Relaxed structures: amorphous Si92Al8 oxynitride with 46% N

A learned potential made each cell by melting and quenching, and DFT then relaxed it at 0 K.

A cell of the glass, with its volume free (Al3N27O32Si34), relaxed in r2SCAN+rVV10:
96
Lattice="10.5482 0 0 0 10.5482 0 0 0 10.5482" pbc="T T T"
O 10.242 7.752 0.01
Si 4.875 9.992 0.169
N 9.444 10.438 0.384
N 5.63 6.479 0.473
Si 2.377 4.066 0.725
Si 6.79 7.706 0.712
O 3.682 0.411 0.797
O 1.322 1.02 0.865
O 7.822 4.423 0.96
N 6.123 9.292 1.03
N 2.144 7.745 1.173
O 3.447 5.101 1.294
Si 0.404 7.704 1.461
Si 4.811 5.771 1.789
N 1.585 3.379 2.058
Si 9.425 10.444 2.099
O 10.33 6.42 2.173
N 7.641 7.706 2.2
Si 0.994 1.783 2.284
N 0.031 9.15 2.409
O 10.001 1.365 2.543
Si 7.297 4.223 2.489
O 5.736 4.684 2.529
O 7.276 2.611 2.584
Si 6.869 9.186 2.627
Si 2.921 7.914 2.754
N 7.895 10.509 2.874
N 4.325 6.916 3.001
O 3.349 9.483 3.097
Al 8.925 6.732 3.161
O 5.357 0.905 3.292
Si 6.962 1.301 3.434
Si 1.916 3.519 3.745
N 8.15 5.106 3.672
N 1.63 1.8 3.9
N 1.773 7.47 3.979
Si 0.396 8.602 4.043
N 5.8 9.055 3.962
Si 4.491 10.252 4.035
O 3.412 3.833 4.24
Si 5.274 7.459 4.312
O 9.585 7.83 4.439
O 1.135 4.764 4.51
O 0.907 9.877 4.896
O 7.228 1.664 4.978
Si 1.855 0.633 5.135
Si 1.745 6.165 5.147
Si 7.688 5.294 5.292
N 6.318 6.43 5.301
N 3.587 0.357 5.402
O 5.452 3.724 5.471
O 4.468 7.955 5.749
Si 3.896 4.102 5.768
Si 6.626 2.735 6.041
O 7.729 3.913 6.206
N 3.138 5.684 6.179
O 8.748 6.124 6.174
O 0.776 6.76 6.309
O 1.187 1.268 6.481
Si 5.739 7.388 6.589
Al 4.163 1.337 6.892
N 3.502 3.042 7.028
Si 9.909 6.728 7.06
N 5.967 1.748 7.249
O 6.679 8.521 7.18
Si 3.383 6.313 7.794
O 5.117 6.624 7.942
N 9.372 8.148 7.902
Si 1.09 1.687 8.013
N 1.156 3.395 8.268
Si 7.843 8.788 8.255
Si 2.865 3.585 8.499
O 2.657 1.066 8.559
N 10.07 5.855 8.567
O 2.523 7.397 8.647
Si 6.533 1.128 8.7
N 7.729 10.396 8.662
O 3.446 5.066 8.788
N 10.462 0.956 8.968
O 7.02 4.588 9.059
Si 0.22 4.452 9.243
Al 6.212 6.059 9.374
Si 9.377 7.197 9.365
N 5.103 0.644 9.474
Si 8.833 0.784 9.594
N 7.606 7.524 9.638
N 7.635 2.035 9.713
O 1.501 9.48 9.829
O 9.547 3.645 9.874
Si 3.588 1.363 9.994
O 4.088 8.743 10.027
N 3.192 2.985 10.14
Si 7.938 3.684 10.051
Si 2.549 8.266 10.089
Si 0.51 0.093 10.341
O 1.272 4.9 10.406

A cell of the glass, with its volume free (Al3N29O33Si36), relaxed in r2SCAN+rVV10:
101
Lattice="10.518 0 0 0 10.518 0 0 0 10.518" pbc="T T T"
O 0.809 7.102 0.066
Si 9.796 3.908 0.222
Si 3.801 6.329 0.171
O 6.738 6.654 0.182
O 4.363 2.355 0.403
N 10.259 9.592 0.427
O 6.736 3.475 0.506
Si 5.175 3.768 0.635
O 8.777 5.108 0.694
Si 7.677 2.293 1.043
N 4.482 7.692 0.991
O 6.681 1.056 1.231
O 1.896 1.593 1.152
Si 0.343 8.173 1.197
O 2.721 5.772 1.303
Si 3.323 9.006 1.258
N 7.058 9.075 1.34
Si 6.178 7.613 1.364
O 0.183 3.671 1.526
N 1.829 8.576 2.047
N 4.884 4.47 2.124
N 4.376 10.073 2.112
Si 6.129 10.336 2.1
Si 1.231 2.668 2.22
O 8.338 2.508 2.49
Si 3.304 4.896 2.554
N 9.953 7.703 2.592
O 2.342 3.647 2.884
N 6.664 6.842 2.852
O 0.319 1.856 3.323
Si 5.653 5.449 3.298
Si 8.386 7.248 3.378
Si 0.922 8.224 3.456
Si 4.175 0.052 3.739
Si 9.278 2.11 3.732
N 5.915 0.28 3.862
O 6.663 4.365 3.935
N 3.972 5.804 3.931
O 2.849 1.091 3.97
O 8.728 5.906 4.219
O 1.558 7.075 4.347
N 0.568 9.656 4.35
N 8.25 8.585 4.479
N 8.628 0.766 4.572
O 9.19 3.411 4.677
Si 8.036 4.547 4.77
Si 1.947 0.055 4.93
N 3.368 9.521 4.886
Si 9.435 9.803 4.862
Si 2.708 6.142 5.011
Si 6.956 0.713 5.194
O 1.907 4.857 5.468
Si 7.177 8.48 5.813
O 6.449 2.098 5.855
N 5.507 7.976 5.95
Si 3.969 8.6 6.14
N 7.416 4.491 6.348
O 3.056 7.14 6.362
N 1.382 0.569 6.49
O 9.591 9.566 6.504
N 6.948 10.087 6.505
O 9.695 5.523 6.619
Al 0.724 4.896 6.683
N 7.647 7.234 6.903
Si 6.932 3.062 7.084
Si 8.237 5.684 7.208
Si 0.293 10.041 7.386
O 1.004 3.269 7.515
Si 6.043 7.31 7.484
O 5.277 5.975 7.74
N 3.382 9.071 7.681
Si 1.439 1.74 7.785
O 8.18 2.247 7.815
O 3.181 4.471 7.938
Si 2.403 7.587 8.038
O 5.673 3.371 8.074
N 1.152 6.29 8.057
Si 6.586 10.04 8.239
Si 4.683 4.633 8.416
N 0.865 8.778 8.468
O 6.128 8.483 8.618
O 5.19 0.278 8.725
N 0.096 0.777 8.667
O 7.877 5.256 8.742
N 2.742 1.364 8.841
Si 3.622 10.334 8.842
Al 1.692 4.578 8.942
Si 8.853 1.378 9.032
Si 0.079 7.218 9.118
N 7.944 10.462 9.194
O 3.199 7.012 9.343
O 10.497 4.542 9.461
N 8.983 7.491 9.626
Si 0.972 10.001 9.878
N 4.682 4.979 10.083
Si 8.118 6.104 10.104
O 2.202 3.611 10.245
N 2.713 9.774 10.282
Si 2.832 2.181 10.424
N 8.986 2.345 10.438
Al 8.435 9.174 10.449

A cell of the glass, with its volume free (Al3N27O32Si34), relaxed in r2SCAN+rVV10:
96
Lattice="10.4501 0 0 0 10.4501 0 0 0 10.4501" pbc="T T T"
O 6.369 0.652 0.054
N 4.866 4.658 0.12
O 7.19 6.144 0.171
Si 5.56 6.205 0.154
N 0.499 2.119 0.279
O 0.514 6.88 0.356
Si 5.327 9.923 0.463
Si 0.298 5.315 0.634
Al 7.493 1.73 0.753
Si 8.138 9.343 0.755
N 8.861 0.449 1.144
N 3.528 2.292 1.066
O 8.938 7.977 1.153
O 9.283 5.178 1.291
Si 8.299 6.472 1.331
Si 4.89 3.453 1.363
N 6.516 9.002 1.378
O 6.379 2.813 1.546
O 4.967 6.944 1.502
Si 2.418 9.157 1.486
Si 10.399 1.119 1.634
N 3.972 9.964 1.587
O 1.457 5.137 1.766
N 1.661 0.304 2.091
Si 3.354 1.016 2.199
O 2.237 7.778 2.368
Si 6.083 7.689 2.473
N 7.381 6.553 2.703
O 4.484 4.101 2.797
Si 1.418 6.406 2.821
N 10.181 1.799 3.194
O 10.357 6.863 3.221
O 0.024 9.394 3.448
N 4 1.572 3.742
Al 0.799 0.394 3.947
Si 4.211 3.28 4.16
O 1.747 5.706 4.205
N 5.986 7.741 4.234
Si 7.553 6.898 4.343
Si 10.315 8.068 4.335
Si 9.192 2.017 4.567
N 7.49 2.382 4.945
O 2.807 3.558 4.898
N 8.676 8.097 4.881
O 4.181 9.51 4.923
Si 3.716 0.627 5.188
O 9.434 0.517 5.258
N 5.334 3.987 5.313
N 7.814 5.477 5.263
Si 5.643 8.962 5.346
N 6.899 10.155 5.265
N 2.017 0.345 5.375
O 9.968 3.196 5.398
Si 7.035 3.954 5.504
Si 2.265 4.975 5.5
N 0.918 8.082 5.648
Si 8.483 9.636 5.607
Si 6.522 1.223 5.893
O 3.485 5.98 5.856
Si 1.786 9.313 6.188
N 4.852 1.168 6.381
Si 4.744 5.176 6.404
O 5.878 6.236 6.738
Si 10.367 3.83 6.81
N 1.494 4.445 6.922
Si 8.114 5.636 6.998
O 5.65 8.656 6.983
O 9.659 5.251 7.177
O 8.841 9.514 7.172
N 7.37 4.058 7.278
O 7.109 1.345 7.524
O 2.487 9.314 7.641
O 10.124 2.639 7.934
O 4.274 4.735 7.859
N 7.841 7.092 7.896
Si 6.128 7.375 7.859
Al 5.296 0.87 8.265
Si 7.084 2.818 8.376
Si 8.858 8.422 8.354
Si 1.72 4.788 8.603
O 10.417 8.086 8.626
O 2.073 6.376 8.827
N 5.5 2.595 8.933
Si 2.946 9.848 9.128
Si 4.375 3.821 9.158
O 5.302 7.07 9.221
O 2.404 0.924 9.322
N 2.684 3.557 9.325
N 4.621 9.916 9.304
Si 10.003 2.951 9.532
Si 1.196 7.572 9.544
N 0.265 4.513 9.596
O 8.088 9.181 9.56
O 8.267 2.712 9.702
N 2.133 8.826 10.248
Si 2.257 2.232 10.296

A cell of the glass, with its volume free (Al3N27O32Si34), relaxed in r2SCAN+rVV10:
96
Lattice="10.5432 0 0 0 10.5432 0 0 0 10.5432" pbc="T T T"
N 4.93 10.021 0.124
Si 8.8 8.157 0.211
Si 0.479 3.041 0.29
Si 5.565 6.138 0.34
O 10.339 8.616 0.432
O 8.195 4.615 0.526
O 7.745 9.376 0.583
Si 6.166 8.963 0.691
Si 8.051 2.984 0.771
O 4.11 6.616 0.856
N 2.536 8.563 0.985
Si 2.147 0.9 1.074
N 1.855 2.605 1.27
N 9.698 2.655 1.306
O 8.601 7.063 1.403
Si 0.936 8.802 1.556
Si 3.959 9.536 1.575
O 4.254 3.989 1.672
Si 8.041 5.63 1.776
N 0.717 0.054 1.877
N 6.263 5.744 1.943
N 6.879 2.916 2.108
N 5.342 8.713 2.214
N 3.208 0.322 2.28
Si 10.055 1.316 2.277
Si 2.79 3.586 2.346
Si 5.679 4.143 2.449
O 1.936 4.962 2.737
O 0.848 7.609 2.708
O 8.763 5.05 3.1
Al 4.995 7.164 3.104
N 8.673 0.814 3.213
Si 7.29 1.864 3.43
Si 1.797 6.476 3.499
O 3.342 6.986 3.597
O 0.317 1.84 3.703
N 3.386 2.677 3.697
Al 1.899 0.307 3.785
O 5.905 1.16 3.929
N 5.373 4.508 4.122
Si 4.354 1.387 4.444
O 7.85 2.939 4.549
Si 9.795 0.821 4.595
Si 8.563 4.375 4.567
N 3.406 0.093 4.878
Si 4.091 3.656 4.921
O 5.849 7.121 4.864
N 0.5 10.277 4.932
N 1.134 6.354 5.103
O 7.633 5.42 5.361
Si 6.044 5.478 5.365
O 9.891 4.335 5.455
O 3.121 4.729 5.462
O 8.893 0.992 5.935
N 4.463 2.367 5.922
O 7.514 9.259 5.869
Si 6.283 8.232 6.127
Si 10.518 5.632 6.217
Si 2.299 5.802 6.223
O 4.931 9.004 6.386
Si 3.668 10.028 6.415
Si 0.788 10.165 6.602
O 5.412 5.004 6.742
N 2.202 9.238 6.784
Si 8.398 10.264 6.836
N 9.459 6.736 6.934
O 3.236 6.834 6.996
O 1.194 1.039 7.341
N 1.203 5.11 7.337
O 6.744 7.267 7.326
N 9.878 9.553 7.375
Si 4.226 2.202 7.618
N 4.028 0.465 7.841
Si 2.467 7.991 7.844
O 7.353 0.322 7.937
Si 8.084 6.519 7.96
Si 10.014 7.972 8.016
N 5.725 2.634 8.307
Al 6.099 4.441 8.281
O 7.74 5.006 8.267
N 2.781 3.037 8.451
O 0.988 7.711 8.484
Si 1.758 1.619 8.757
Si 6.934 1.627 8.811
Si 1.878 4.626 8.837
N 3.502 8.429 9.094
N 8.779 7.596 9.151
Si 3.805 10.137 9.368
O 2.603 5.969 9.538
O 0.41 1.99 9.594
O 5.469 5.056 9.762
N 2.481 0.548 9.955
O 0.743 4.422 10.033
N 7.799 1.955 10.087
Si 3.063 7.337 10.371
O 6.281 7.517 10.412

A cell of the glass, with its volume free (Al3N29O33Si36), relaxed in r2SCAN+rVV10:
101
Lattice="10.5638 0 0 0 10.5638 0 0 0 10.5638" pbc="T T T"
Al 4.215 4.794 0.265
O 6.294 2.285 0.375
N 0.759 2.682 0.526
O 8.855 1.872 0.561
O 3.516 6.338 0.577
N 7.797 7.443 0.621
N 3.81 1.438 0.691
Si 3.951 7.883 0.745
N 2.459 8.799 0.72
Al 9.401 6.626 0.971
Si 7.525 2.097 1.414
O 6.081 5.734 1.512
Si 6.55 7.291 1.748
N 4.412 3.834 1.833
N 0.285 7.244 1.885
N 5.11 8.239 1.973
Si 1.495 8.419 2.116
Si 3.811 2.286 2.207
Si 0.868 3.076 2.2
N 7.393 3.544 2.312
Si 5.89 4.372 2.405
O 9.338 5.383 2.372
O 7.459 0.9 2.495
O 1.265 4.657 2.539
O 1.005 9.894 2.588
N 2.117 2.008 2.686
O 9.972 2.941 2.965
Si 0.322 5.924 2.956
Si 8.74 4.008 3.203
O 4.836 1.737 3.33
O 2.324 7.63 3.34
O 7.084 7.651 3.271
Si 1.732 0.47 3.504
Si 5.667 8.463 3.656
O 5.846 4.756 3.976
Si 7.26 0.729 4.098
N 5.956 10.08 4.21
N 3.075 0.027 4.423
Si 4.63 0.588 4.485
O 0.093 6.062 4.561
N 4.755 7.346 4.642
O 8.617 0.061 4.689
Si 3.041 7.091 4.709
N 0.767 0.689 4.896
O 7.076 2.234 4.87
N 8.543 4.416 4.858
N 3.24 5.362 4.987
Si 4.985 5.655 5.036
O 2.854 2.506 5.313
Si 9.853 0.52 5.608
Si 7.141 3.743 5.734
Si 9.974 5.003 5.678
Si 2.466 4.004 5.806
Si 2.19 1.052 5.89
O 5.08 1.207 5.954
N 0.721 3.955 6.037
O 2.361 7.732 6.029
O 9.408 2.001 6.247
N 5.95 5.06 6.334
O 3.077 0.158 6.971
O 9.834 10.275 7.013
O 1.336 1.642 7.208
Si 4.58 0.555 7.342
N 9.444 5.463 7.256
Si 0.247 2.776 7.373
N 7.487 3.366 7.384
N 3.187 4.032 7.381
Si 1.814 7.696 7.539
N 0.113 7.929 7.504
Si 8.351 1.956 7.595
O 7.415 0.672 7.734
O 4.745 6.982 7.733
N 5.363 9.645 7.814
Si 5.692 5.668 7.947
Si 10.449 6.404 8.193
Si 9.858 9.225 8.211
N 1.582 6.15 8.372
Al 8.31 4.614 8.452
Si 4.399 8.402 8.475
N 4.758 1.728 8.627
N 9.657 2.14 8.614
Si 4.236 3.361 8.556
O 0.707 3.785 8.645
Si 2.108 4.555 8.595
N 2.711 8.705 8.57
Si 6.839 10.024 8.63
O 7.204 6.2 8.654
N 8.159 8.885 8.704
N 5.22 4.615 9.175
Si 7.98 7.411 9.532
O 9.57 6.738 9.633
O 0.212 9.474 9.567
O 2.003 0.639 9.691
N 2.979 3.589 9.837
Si 1.852 9.581 9.823
O 4.912 8.195 9.999
O 9.005 4.264 10.059
O 6.252 10.539 10.08
Si 9.814 2.804 10.181
Si 5.231 1.273 10.258
Si 2.301 2.032 10.481
